Relaxed structures from a DFT study of gaseous SeCl(SH); name: chloro(sulfanyl)selenium

They can include metastable forms and fragments. An ion may have rearranged or come apart. Learned potentials proposed many of the starting structures.

The neutral form of SeCl(SH) (1 Cl, 1 H, 1 S and 1 Se atoms, singlet), relaxed in ωB97X-D3(BJ):
4
pbc="F F F"
Se 0.939 -0.633 -0.369
Cl 0.239 -1.626 1.427
S -0.738 0.595 -0.906
H -0.44 1.665 -0.153

The cation of SeCl(SH) (1 Cl, 1 H, 1 S and 1 Se atoms, charge +1, doublet), relaxed in ωB97X-D3(BJ):
4
pbc="F F F"
Se -0.457 0.881 -0.202
Cl 0.197 1.583 1.643
S 0.363 -1.077 -0.106
H -0.103 -1.387 -1.335

The anion of SeCl(SH) (1 Cl, 1 H, 1 S and 1 Se atoms, charge -1, doublet), relaxed in ωB97X-D3(BJ):
4
pbc="F F F"
Se 0.605 -0.535 -0.123
Cl 0.584 -2.378 1.805
S -0.649 0.923 -1.244
H -0.54 1.99 -0.438
